Relaxed structures: F-43m GaSb(110) on P-4m2 Ga2AsP(112) [zincblende (110)]

3 cells of GaSb(110) on 2 of Ga2AsP(112), with [1-1-2] along [11-1]; the film is strained by +4.8% and +4.6% in the plane and −2.1% along its normal. The learned potential PET-MAD placed the film on the substrate, for up to three pairs of terminations. DFT then relaxed up to 6 Å on each side of the interface, with the rest of the substrate held and the rest of the film rigid, and the same atoms of each slab alone.

The strained slab of F-43m GaSb(110) alone (33 Ga and 33 Sb atoms), relaxed in r2SCAN+rVV10:
66
Lattice="0 7.8446 0 -11.0655 0 0 0 0 34.56" pbc="T T F"
Sb -8.835 1.795 6.557
Sb -1.457 4.412 6.556
Sb -5.144 7.026 6.556
Ga -0.336 2.083 7.286
Ga -4.024 4.698 7.288
Ga -7.711 7.312 7.288
Sb -1.563 0.336 8.836
Ga -4.29 0.391 8.784
Ga -7.979 3.006 8.784
Sb -5.252 2.95 8.837
Sb -8.939 5.566 8.837
Ga -0.602 5.621 8.784
Sb -8.905 1.7 10.932
Ga -0.585 1.728 10.939
Ga -4.273 4.343 10.939
Sb -1.528 4.316 10.932
Sb -5.216 6.93 10.932
Ga -7.961 6.958 10.939
Ga -4.277 0.42 13.052
Sb -1.536 0.382 13.052
Ga -7.965 3.035 13.052
Sb -5.224 2.997 13.052
Sb -8.913 5.612 13.052
Ga -0.588 5.65 13.052
Sb -8.913 1.689 15.166
Ga -0.588 1.727 15.166
Ga -4.277 4.342 15.166
Sb -1.536 4.304 15.166
Sb -5.224 6.919 15.166
Ga -7.965 6.957 15.166
Ga -4.277 0.42 17.28
Sb -1.536 0.382 17.28
Ga -7.965 3.035 17.28
Sb -5.224 2.997 17.28
Sb -8.913 5.612 17.28
Ga -0.588 5.65 17.28
Sb -8.913 1.689 19.394
Ga -0.588 1.727 19.394
Ga -4.277 4.342 19.394
Sb -1.536 4.304 19.394
Sb -5.224 6.919 19.394
Ga -7.965 6.957 19.394
Ga -4.277 0.42 21.508
Sb -1.536 0.382 21.508
Ga -7.965 3.035 21.508
Sb -5.224 2.997 21.508
Sb -8.913 5.612 21.508
Ga -0.588 5.65 21.508
Sb -8.9 1.703 23.629
Ga -0.581 1.732 23.625
Ga -4.269 4.347 23.625
Sb -1.523 4.318 23.629
Sb -5.212 6.933 23.629
Ga -7.958 6.962 23.625
Sb -1.554 0.354 25.729
Sb -5.242 2.968 25.729
Sb -8.931 5.583 25.729
Ga -4.287 0.405 25.8
Ga -7.975 3.02 25.8
Ga -0.598 5.635 25.8
Ga -0.331 2.093 27.296
Ga -4.02 4.708 27.296
Ga -7.708 7.323 27.296
Sb -8.823 1.817 28.032
Sb -1.446 4.432 28.032
Sb -5.134 7.047 28.032
